Relaxed structures from a DFT study of the etch step *NbOF2 + *F → NbOF3(g) (the Nb is an adatom, and takes F from the terrace) on Nb(110) with 3.3 F per nm² on its terrace

They can include metastable forms and reference structures, such as a clean host or a free molecule. Learned potentials proposed many of the starting structures, and made any amorphous part.

A slab (F6Nb65O), relaxed in r2SCAN+rVV10 with the first 32 atoms held:
72
Lattice="11.4108 0 0 -3.8036 10.7582 0 0 0 22.5" pbc="T T F"
Nb 0.951 1.345 6
Nb 3.804 1.345 6
Nb 6.656 1.345 6
Nb 9.509 1.345 6
Nb 0 4.034 6
Nb 2.853 4.034 6
Nb 5.705 4.034 6
Nb 8.558 4.034 6
Nb -0.951 6.724 6
Nb 1.902 6.724 6
Nb 4.755 6.724 6
Nb 7.607 6.724 6
Nb -1.902 9.413 6
Nb 0.951 9.413 6
Nb 3.804 9.413 6
Nb 6.656 9.413 6
Nb 0 0 8.329
Nb 2.853 0 8.329
Nb 5.705 0 8.329
Nb 8.558 0 8.329
Nb -0.951 2.69 8.329
Nb 1.902 2.69 8.329
Nb 4.755 2.69 8.329
Nb 7.607 2.69 8.329
Nb -1.902 5.379 8.329
Nb 0.951 5.379 8.329
Nb 3.804 5.379 8.329
Nb 6.656 5.379 8.329
Nb -2.853 8.069 8.329
Nb 0 8.069 8.329
Nb 2.853 8.069 8.329
Nb 5.705 8.069 8.329
Nb 0.007 4.038 10.617
Nb 5.722 4.016 10.611
Nb 8.609 4.004 10.622
Nb 7.644 6.734 10.627
Nb -1.912 9.43 10.634
Nb 0.962 9.441 10.642
Nb 3.807 9.403 10.631
Nb 0.942 1.335 10.662
Nb 3.809 1.345 10.673
Nb 6.685 1.341 10.716
Nb 9.493 1.344 10.701
Nb 2.84 4.014 10.665
Nb -0.95 6.735 10.683
Nb 1.88 6.723 10.689
Nb 4.752 6.721 10.665
Nb 6.636 9.418 10.664
Nb 6.796 5.39 12.729
Nb -0.88 2.706 12.949
Nb 1.826 2.735 12.859
Nb -1.838 5.34 12.947
Nb 3.834 5.353 12.946
Nb 2.799 8.133 12.908
Nb -0.092 8.172 12.925
Nb 8.495 8.176 12.89
Nb 1.959 10.695 12.907
Nb 7.61 10.699 12.92
Nb 4.748 2.72 13.014
Nb 0.931 5.364 12.968
Nb 5.691 7.942 13.039
Nb -0.956 10.739 12.984
Nb 4.741 10.67 12.961
Nb 7.615 2.795 13.176
F 4.281 0.967 14.311
F 9.879 1.072 14.293
O 5.312 6.079 14.275
F 2.388 6.436 14.281
F -0.466 6.512 14.319
Nb 5.763 4.266 15.006
F 7.339 2.935 15.248
F 5.117 3.811 16.732

A slab (F6Nb65O), relaxed in r2SCAN+rVV10 with the first 32 atoms held:
72
Lattice="11.4108 0 0 -3.8036 10.7582 0 0 0 22.5" pbc="T T F"
Nb 0.951 1.345 6
Nb 3.804 1.345 6
Nb 6.656 1.345 6
Nb 9.509 1.345 6
Nb 0 4.034 6
Nb 2.853 4.034 6
Nb 5.705 4.034 6
Nb 8.558 4.034 6
Nb -0.951 6.724 6
Nb 1.902 6.724 6
Nb 4.755 6.724 6
Nb 7.607 6.724 6
Nb -1.902 9.413 6
Nb 0.951 9.413 6
Nb 3.804 9.413 6
Nb 6.656 9.413 6
Nb 0 0 8.329
Nb 2.853 0 8.329
Nb 5.705 0 8.329
Nb 8.558 0 8.329
Nb -0.951 2.69 8.329
Nb 1.902 2.69 8.329
Nb 4.755 2.69 8.329
Nb 7.607 2.69 8.329
Nb -1.902 5.379 8.329
Nb 0.951 5.379 8.329
Nb 3.804 5.379 8.329
Nb 6.656 5.379 8.329
Nb -2.853 8.069 8.329
Nb 0 8.069 8.329
Nb 2.853 8.069 8.329
Nb 5.705 8.069 8.329
Nb 0.931 1.359 10.621
Nb 0.005 4.036 10.609
Nb 5.728 4.007 10.622
Nb -0.945 6.735 10.629
Nb 7.645 6.741 10.631
Nb -1.93 9.439 10.644
Nb 3.807 1.348 10.685
Nb 6.671 1.347 10.674
Nb 9.483 1.341 10.681
Nb 2.846 4.022 10.68
Nb 8.597 4.003 10.65
Nb 1.907 6.73 10.694
Nb 4.771 6.702 10.659
Nb 0.965 9.439 10.7
Nb 3.824 9.41 10.661
Nb 6.63 9.423 10.684
Nb 6.853 5.375 12.741
Nb -0.926 2.686 12.846
Nb 1.774 2.728 12.849
Nb -1.795 5.411 12.863
Nb 0.929 5.423 12.945
Nb 3.888 5.366 12.947
Nb -2.783 8.101 12.895
Nb -0.104 8.153 12.896
Nb 11.37 0.009 12.972
Nb 2.728 0.064 12.964
Nb 4.733 2.684 13.017
Nb 2.904 8.098 12.952
Nb 1.985 10.731 12.992
Nb 4.738 10.723 12.961
Nb 5.68 7.933 13.086
Nb 7.615 2.643 13.191
F 4.243 0.87 14.32
O 5.379 6.024 14.301
F 2.401 6.391 14.285
F 1.381 8.987 14.293
F 6.234 9.674 14.37
Nb 5.774 4.204 15.011
F 7.378 2.939 15.265
F 5.087 3.785 16.729

A slab (F6Nb65O), relaxed in r2SCAN+rVV10 with the first 32 atoms held:
72
Lattice="11.4108 0 0 -3.8036 10.7582 0 0 0 22.5" pbc="T T F"
Nb 0.951 1.345 6
Nb 3.804 1.345 6
Nb 6.656 1.345 6
Nb 9.509 1.345 6
Nb 0 4.034 6
Nb 2.853 4.034 6
Nb 5.705 4.034 6
Nb 8.558 4.034 6
Nb -0.951 6.724 6
Nb 1.902 6.724 6
Nb 4.755 6.724 6
Nb 7.607 6.724 6
Nb -1.902 9.413 6
Nb 0.951 9.413 6
Nb 3.804 9.413 6
Nb 6.656 9.413 6
Nb 0 0 8.329
Nb 2.853 0 8.329
Nb 5.705 0 8.329
Nb 8.558 0 8.329
Nb -0.951 2.69 8.329
Nb 1.902 2.69 8.329
Nb 4.755 2.69 8.329
Nb 7.607 2.69 8.329
Nb -1.902 5.379 8.329
Nb 0.951 5.379 8.329
Nb 3.804 5.379 8.329
Nb 6.656 5.379 8.329
Nb -2.853 8.069 8.329
Nb 0 8.069 8.329
Nb 2.853 8.069 8.329
Nb 5.705 8.069 8.329
Nb 0.008 4.034 10.64
Nb 5.714 4.014 10.61
Nb 8.589 4.014 10.613
Nb 7.63 6.741 10.611
Nb -1.91 9.438 10.639
Nb 0.973 9.43 10.641
Nb 3.814 9.404 10.642
Nb 6.623 9.421 10.646
Nb 0.942 1.342 10.685
Nb 3.807 1.349 10.683
Nb 6.682 1.346 10.722
Nb 9.494 1.344 10.691
Nb 2.845 4.024 10.652
Nb -0.949 6.733 10.686
Nb 1.887 6.718 10.69
Nb 4.755 6.719 10.665
Nb 6.8 5.391 12.732
Nb -0.974 2.767 12.836
Nb 8.462 8.194 12.834
Nb 3.821 5.332 12.943
Nb -0.055 8.144 12.93
Nb 2.806 8.101 12.917
Nb 1.942 10.666 12.905
Nb 4.755 10.678 12.893
Nb 4.72 2.702 13.002
Nb 1.83 2.761 12.959
Nb -1.851 5.356 12.952
Nb 0.932 5.375 12.986
Nb 5.698 7.947 13.047
Nb -0.928 10.724 12.984
Nb 7.602 10.723 12.984
Nb 7.665 2.773 13.191
F 4.338 0.937 14.315
F 1.418 1.066 14.321
O 5.308 6.049 14.272
F 2.398 6.423 14.302
F -0.505 6.514 14.329
Nb 5.729 4.233 14.995
F 7.282 2.885 15.247
F 5.095 3.797 16.73

A slab (F6Nb65O), relaxed in r2SCAN+rVV10 with the first 32 atoms held:
72
Lattice="11.4108 0 0 -3.8036 10.7582 0 0 0 22.5" pbc="T T F"
Nb 0.951 1.345 6
Nb 3.804 1.345 6
Nb 6.656 1.345 6
Nb 9.509 1.345 6
Nb 0 4.034 6
Nb 2.853 4.034 6
Nb 5.705 4.034 6
Nb 8.558 4.034 6
Nb -0.951 6.724 6
Nb 1.902 6.724 6
Nb 4.755 6.724 6
Nb 7.607 6.724 6
Nb -1.902 9.413 6
Nb 0.951 9.413 6
Nb 3.804 9.413 6
Nb 6.656 9.413 6
Nb 0 0 8.329
Nb 2.853 0 8.329
Nb 5.705 0 8.329
Nb 8.558 0 8.329
Nb -0.951 2.69 8.329
Nb 1.902 2.69 8.329
Nb 4.755 2.69 8.329
Nb 7.607 2.69 8.329
Nb -1.902 5.379 8.329
Nb 0.951 5.379 8.329
Nb 3.804 5.379 8.329
Nb 6.656 5.379 8.329
Nb -2.853 8.069 8.329
Nb 0 8.069 8.329
Nb 2.853 8.069 8.329
Nb 5.705 8.069 8.329
Nb 0.008 4.034 10.64
Nb 5.714 4.014 10.611
Nb 8.589 4.014 10.613
Nb 7.63 6.742 10.612
Nb -1.91 9.438 10.639
Nb 0.972 9.429 10.641
Nb 3.814 9.404 10.642
Nb 6.624 9.422 10.646
Nb 0.943 1.342 10.685
Nb 3.807 1.349 10.685
Nb 6.682 1.346 10.722
Nb 9.495 1.343 10.691
Nb 2.845 4.024 10.652
Nb -0.949 6.733 10.686
Nb 1.887 6.718 10.69
Nb 4.755 6.719 10.664
Nb 6.801 5.391 12.735
Nb -0.973 2.766 12.837
Nb 8.461 8.195 12.834
Nb 3.821 5.333 12.943
Nb -0.055 8.144 12.931
Nb 2.806 8.101 12.917
Nb 1.942 10.665 12.904
Nb 4.755 10.678 12.893
Nb 4.719 2.701 13.002
Nb 1.83 2.76 12.959
Nb -1.849 5.356 12.953
Nb 0.933 5.375 12.986
Nb 5.697 7.949 13.047
Nb -0.928 10.723 12.985
Nb 7.602 10.723 12.985
Nb 7.665 2.771 13.189
F 4.339 0.936 14.315
F 1.419 1.066 14.323
O 5.306 6.057 14.268
F 2.399 6.423 14.302
F -0.504 6.514 14.33
Nb 5.739 4.243 14.992
F 7.276 2.883 15.25
F 5.144 3.931 16.768

A slab (F3Nb64), relaxed in r2SCAN+rVV10 with the first 32 atoms held:
67
Lattice="11.4108 0 0 -3.8036 10.7582 0 0 0 22.5" pbc="T T F"
Nb 0.951 1.345 6
Nb 3.804 1.345 6
Nb 6.656 1.345 6
Nb 9.509 1.345 6
Nb 0 4.034 6
Nb 2.853 4.034 6
Nb 5.705 4.034 6
Nb 8.558 4.034 6
Nb -0.951 6.724 6
Nb 1.902 6.724 6
Nb 4.755 6.724 6
Nb 7.607 6.724 6
Nb -1.902 9.413 6
Nb 0.951 9.413 6
Nb 3.804 9.413 6
Nb 6.656 9.413 6
Nb 0 0 8.329
Nb 2.853 0 8.329
Nb 5.705 0 8.329
Nb 8.558 0 8.329
Nb -0.951 2.69 8.329
Nb 1.902 2.69 8.329
Nb 4.755 2.69 8.329
Nb 7.607 2.69 8.329
Nb -1.902 5.379 8.329
Nb 0.951 5.379 8.329
Nb 3.804 5.379 8.329
Nb 6.656 5.379 8.329
Nb -2.853 8.069 8.329
Nb 0 8.069 8.329
Nb 2.853 8.069 8.329
Nb 5.705 8.069 8.329
Nb 5.714 4.029 10.637
Nb 8.546 4.044 10.635
Nb 3.79 9.417 10.63
Nb 6.623 9.425 10.631
Nb 3.812 1.329 10.666
Nb 6.655 1.347 10.651
Nb 0.949 1.353 10.693
Nb 9.497 1.361 10.655
Nb 0.011 4.031 10.667
Nb 2.884 4.021 10.654
Nb -0.944 6.72 10.705
Nb 1.908 6.706 10.709
Nb 4.758 6.713 10.674
Nb 7.607 6.736 10.668
Nb -1.903 9.419 10.677
Nb 0.966 9.405 10.655
Nb 10.382 2.789 12.842
Nb 8.456 8.159 12.846
Nb 8.512 0.006 12.87
Nb 4.809 2.649 12.883
Nb 7.605 2.725 12.891
Nb 3.879 5.273 12.919
Nb 6.68 5.362 12.894
Nb -0.035 8.127 12.935
Nb 5.681 8.108 12.853
Nb -0.915 10.72 12.929
Nb 1.903 10.705 12.905
Nb 11.373 0.014 12.955
Nb 1.946 2.682 12.952
Nb 1.014 5.303 12.989
Nb -1.887 5.379 12.971
Nb 2.86 8.044 12.956
F 1.38 1.015 14.304
F -0.442 6.43 14.309
F 2.449 6.358 14.309

A slab (F6Nb65O), relaxed in r2SCAN+rVV10 with the first 32 atoms held:
72
Lattice="11.4108 0 0 -3.8036 10.7582 0 0 0 22.5" pbc="T T F"
Nb 0.951 1.345 6
Nb 3.804 1.345 6
Nb 6.656 1.345 6
Nb 9.509 1.345 6
Nb 0 4.034 6
Nb 2.853 4.034 6
Nb 5.705 4.034 6
Nb 8.558 4.034 6
Nb -0.951 6.724 6
Nb 1.902 6.724 6
Nb 4.755 6.724 6
Nb 7.607 6.724 6
Nb -1.902 9.413 6
Nb 0.951 9.413 6
Nb 3.804 9.413 6
Nb 6.656 9.413 6
Nb 0 0 8.329
Nb 2.853 0 8.329
Nb 5.705 0 8.329
Nb 8.558 0 8.329
Nb -0.951 2.69 8.329
Nb 1.902 2.69 8.329
Nb 4.755 2.69 8.329
Nb 7.607 2.69 8.329
Nb -1.902 5.379 8.329
Nb 0.951 5.379 8.329
Nb 3.804 5.379 8.329
Nb 6.656 5.379 8.329
Nb -2.853 8.069 8.329
Nb 0 8.069 8.329
Nb 2.853 8.069 8.329
Nb 5.705 8.069 8.329
Nb 2.796 3.989 10.564
Nb 8.566 4.047 10.642
Nb 1.846 6.761 10.627
Nb 4.782 6.785 10.593
Nb 0.953 9.43 10.643
Nb 6.668 9.389 10.639
Nb 0.945 1.336 10.673
Nb 3.806 1.329 10.672
Nb 6.669 1.331 10.697
Nb 9.52 1.339 10.674
Nb 5.733 4.005 10.657
Nb -0.028 4.051 10.69
Nb -0.965 6.724 10.713
Nb 7.609 6.724 10.679
Nb -1.911 9.406 10.675
Nb 3.822 9.415 10.672
Nb 3.719 5.392 12.606
Nb 1.905 2.689 12.929
Nb 7.72 2.694 12.944
Nb 10.439 2.741 12.895
Nb 8.472 8.062 12.926
Nb 4.837 10.643 12.896
Nb -0.89 10.751 12.862
Nb 5.678 0.027 12.971
Nb 4.679 2.79 13.019
Nb 6.625 5.274 12.998
Nb 9.5 5.347 13
Nb 2.717 8.136 13.017
Nb -0.054 8.152 12.98
Nb 7.556 10.691 12.975
Nb 1.073 5.357 13.122
Nb 5.719 8.036 13.108
O 5.011 4.555 14.228
F 7.177 1.017 14.279
F 0.518 1.636 14.286
F -1.398 7.042 14.332
Nb 3.619 6.019 14.921
F 5.386 7.143 15.055
F 2.902 7.9 15.178
F 1.718 5.387 15.294

A slab (F6Nb65O), relaxed in r2SCAN+rVV10 with the first 32 atoms held:
72
Lattice="11.4108 0 0 -3.8036 10.7582 0 0 0 22.5" pbc="T T F"
Nb 0.951 1.345 6
Nb 3.804 1.345 6
Nb 6.656 1.345 6
Nb 9.509 1.345 6
Nb 0 4.034 6
Nb 2.853 4.034 6
Nb 5.705 4.034 6
Nb 8.558 4.034 6
Nb -0.951 6.724 6
Nb 1.902 6.724 6
Nb 4.755 6.724 6
Nb 7.607 6.724 6
Nb -1.902 9.413 6
Nb 0.951 9.413 6
Nb 3.804 9.413 6
Nb 6.656 9.413 6
Nb 0 0 8.329
Nb 2.853 0 8.329
Nb 5.705 0 8.329
Nb 8.558 0 8.329
Nb -0.951 2.69 8.329
Nb 1.902 2.69 8.329
Nb 4.755 2.69 8.329
Nb 7.607 2.69 8.329
Nb -1.902 5.379 8.329
Nb 0.951 5.379 8.329
Nb 3.804 5.379 8.329
Nb 6.656 5.379 8.329
Nb -2.853 8.069 8.329
Nb 0 8.069 8.329
Nb 2.853 8.069 8.329
Nb 5.705 8.069 8.329
Nb 2.815 3.998 10.594
Nb 8.555 4.044 10.637
Nb 1.866 6.744 10.639
Nb 4.774 6.759 10.643
Nb 6.67 9.397 10.616
Nb 0.95 1.334 10.676
Nb 3.806 1.344 10.673
Nb 6.647 1.343 10.703
Nb 9.498 1.348 10.658
Nb -0.016 4.038 10.663
Nb 5.711 4.022 10.667
Nb -0.958 6.724 10.683
Nb 7.61 6.726 10.662
Nb -1.882 9.414 10.663
Nb 0.968 9.424 10.655
Nb 3.805 9.405 10.685
Nb 3.662 5.357 12.721
Nb 8.506 8.089 12.825
Nb 4.828 10.657 12.798
Nb 2.951 0.003 12.882
Nb 7.667 2.724 12.947
Nb 10.422 2.713 12.908
Nb 0.932 5.37 12.933
Nb 5.637 0.05 13.014
Nb 1.883 2.705 12.965
Nb 4.686 2.776 13.036
Nb 6.637 5.3 12.982
Nb 9.526 5.311 12.991
Nb 0.022 8.113 12.974
Nb 7.573 10.701 12.952
Nb 5.768 8.046 13.066
Nb 2.766 8.1 13.105
F 0.494 1.616 14.298
F 6.27 1.731 14.334
O 5.109 4.597 14.263
F -0.516 6.456 14.333
F 5.618 7.167 15.035
Nb 3.877 6.04 15.104
F 3.135 7.92 15.25
F 2.631 5.182 16.232

A slab (F6Nb65O), relaxed in r2SCAN+rVV10 with the first 32 atoms held:
72
Lattice="11.4108 0 0 -3.8036 10.7582 0 0 0 22.5" pbc="T T F"
Nb 0.951 1.345 6
Nb 3.804 1.345 6
Nb 6.656 1.345 6
Nb 9.509 1.345 6
Nb 0 4.034 6
Nb 2.853 4.034 6
Nb 5.705 4.034 6
Nb 8.558 4.034 6
Nb -0.951 6.724 6
Nb 1.902 6.724 6
Nb 4.755 6.724 6
Nb 7.607 6.724 6
Nb -1.902 9.413 6
Nb 0.951 9.413 6
Nb 3.804 9.413 6
Nb 6.656 9.413 6
Nb 0 0 8.329
Nb 2.853 0 8.329
Nb 5.705 0 8.329
Nb 8.558 0 8.329
Nb -0.951 2.69 8.329
Nb 1.902 2.69 8.329
Nb 4.755 2.69 8.329
Nb 7.607 2.69 8.329
Nb -1.902 5.379 8.329
Nb 0.951 5.379 8.329
Nb 3.804 5.379 8.329
Nb 6.656 5.379 8.329
Nb -2.853 8.069 8.329
Nb 0 8.069 8.329
Nb 2.853 8.069 8.329
Nb 5.705 8.069 8.329
Nb 2.81 3.998 10.584
Nb 8.564 4.045 10.638
Nb 1.858 6.758 10.639
Nb 4.773 6.759 10.644
Nb 6.669 9.398 10.619
Nb 0.954 1.341 10.674
Nb 3.816 1.33 10.677
Nb 6.672 1.334 10.698
Nb 9.521 1.335 10.666
Nb 5.726 4.013 10.676
Nb -0.025 4.051 10.662
Nb -0.975 6.742 10.678
Nb 7.597 6.736 10.664
Nb -1.907 9.422 10.662
Nb 0.968 9.428 10.65
Nb 3.826 9.4 10.692
Nb 3.656 5.348 12.705
Nb 2.929 0.001 12.867
Nb -0.966 2.73 12.904
Nb 7.729 2.696 12.942
Nb 0.945 5.397 12.889
Nb 8.499 8.09 12.891
Nb 4.843 10.668 12.885
Nb 5.704 0.02 12.967
Nb 1.903 2.693 12.965
Nb 4.677 2.787 13.023
Nb 6.643 5.297 12.981
Nb 9.504 5.357 12.979
Nb 5.772 8.064 13.049
Nb -0.026 8.151 12.978
Nb 7.572 10.714 12.962
Nb 2.76 8.088 13.108
O 5.098 4.564 14.243
F 7.181 1.021 14.279
F 0.502 1.644 14.304
F -1.416 7.063 14.309
F 5.65 7.103 14.999
Nb 3.873 6.035 15.081
F 3.198 7.94 15.238
F 2.645 5.181 16.23
